Relaxed structures: Fm-3m SnF3(100) on F-43m YNiBi(100)

1 cell of SnF3(100) on 2 of YNiBi(100), with [01-1] along [001]; the film is strained by +4.7% and +4.7% in the plane and −1.0% along its normal. The learned potential PET-MAD placed the film on the substrate, for up to three pairs of terminations. DFT then relaxed up to 6 Å on each side of the interface, with the rest of the substrate held and the rest of the film rigid, and the same atoms of each slab alone.

The interface (14 Bi, 30 F, 14 Ni, 10 Sn and 14 Y atoms), relaxed in r2SCAN+rVV10:
82
Lattice="4.5449 4.5449 0 -4.5449 4.5449 0 0 0 56" pbc="T T F"
Ni -2.271 4.554 6.592
Bi 2.27 2.324 7.675
Bi 2.271 6.78 7.677
Y 0.021 4.552 7.818
Y 4.52 4.551 7.818
Ni 0.002 2.277 9.364
Ni 0.002 6.823 9.365
Y -2.274 2.275 10.949
Y -2.272 6.816 10.947
Bi -0.002 0.004 10.986
Bi -0.001 4.547 10.985
Ni -2.273 4.545 12.571
Ni 2.272 4.545 12.571
Y 0 0 14.178
Bi -2.272 2.272 14.178
Bi 2.272 2.272 14.178
Y 0 4.545 14.178
Ni 0 2.272 15.785
Ni 0 6.817 15.785
Bi 0 0 17.392
Y -2.272 2.272 17.392
Y 2.272 2.272 17.392
Bi 0 4.545 17.392
Ni -2.273 4.545 18.998
Ni 2.272 4.545 18.998
Y 0 0 20.605
Bi -2.272 2.272 20.605
Bi 2.272 2.272 20.605
Y 0 4.545 20.605
Ni 0 2.272 22.212
Ni 0 6.817 22.212
Y -2.252 2.268 23.807
Y 2.252 2.268 23.8
Bi 0 9.066 23.824
Bi 0 4.563 23.856
Ni -2.26 4.537 25.419
Ni 2.263 4.541 25.421
Bi -2.222 2.267 27.003
Bi 2.234 2.257 26.978
Y -0.002 8.924 27.063
Y 0.006 4.707 27.204
Ni 0.021 2.226 28.233
F -0.078 8.215 29.206
F -0.012 5.316 29.446
Sn 0.277 1.654 30.56
F 1.985 6.844 30.679
Sn 0.044 6.883 30.725
F -1.938 6.771 30.815
F 0.074 8.642 31.71
F 0.074 5.918 32.443
F 0.323 2.331 32.65
F -1.675 2.15 34.656
Sn 0.323 2.266 34.658
F 2.318 2.383 34.667
F 0.192 4.265 34.663
F -4.117 4.815 34.664
Sn 0.326 6.814 34.656
F 0.316 2.271 36.646
F 0.327 6.819 36.967
Sn 0.326 2.269 38.952
F -2.227 2.383 38.964
F 0.427 4.815 38.96
F -1.675 6.695 38.953
Sn 0.323 6.811 38.954
F 0.192 8.81 38.959
F 0.316 6.816 40.942
F 0.327 2.274 41.263
F -1.675 2.15 43.249
Sn 0.326 6.814 43.248
Sn 0.323 2.266 43.25
F 2.318 2.383 43.26
F 0.192 4.265 43.255
F -4.117 4.815 43.257
F 0.294 2.283 45.278
F -0.073 7.216 45.412
F 0.042 0.101 47.237
F 2.479 2.544 47.215
F -2.57 2.598 47.307
F -0.016 5.15 47.288
Sn 0.263 2.319 47.432
Sn 0.009 7.114 47.408
F -0.214 7.311 49.291

The strained slab of Fm-3m SnF3(100) alone (30 F and 10 Sn atoms), relaxed in r2SCAN+rVV10:
40
Lattice="4.5449 4.5449 0 -4.5449 4.5449 0 0 0 34.56" pbc="T T F"
F -0.204 7.271 6.977
Sn 0.219 2.333 8.814
Sn -0.033 7.126 8.864
F 0.004 0.119 8.988
F 2.43 2.545 9.008
F -0.055 5.166 9.016
F 1.928 7.15 8.992
F -0.156 7.271 10.849
F 0.27 2.273 10.952
F -1.714 2.138 12.98
Sn 0.284 2.253 12.982
F 2.279 2.37 12.991
F 0.153 4.252 12.987
F -4.156 4.802 12.988
Sn 0.287 6.801 12.979
F 0.277 2.258 14.97
F 0.288 6.806 15.29
Sn 0.287 2.256 17.276
F -2.266 2.37 17.287
F 0.389 4.802 17.284
F -1.714 6.683 17.276
Sn 0.284 6.798 17.278
F 0.153 8.797 17.283
F 0.277 6.803 19.266
F 0.288 2.261 19.586
F -1.714 2.138 21.572
Sn 0.284 2.253 21.574
F 2.279 2.37 21.583
F 0.153 4.252 21.579
F -4.156 4.802 21.58
Sn 0.287 6.801 21.572
F 0.255 2.27 23.602
F -0.112 7.204 23.735
F 2.44 2.531 25.539
F 0.003 0.089 25.561
F -0.055 5.137 25.612
F 1.936 7.13 25.631
Sn -0.03 7.101 25.731
Sn 0.225 2.307 25.755
F -0.253 7.298 27.614
